Relaxed crystal structures

WPd2 (Immm), relaxed in PBEsol:
{"group": "Immm", "cell": {"a": 2.742, "b": 3.912, "c": 8.163}, "sites": [["W", "2a", 0, 0, 0], ["Pd", "4i", 0, 0, 0.3349]]}
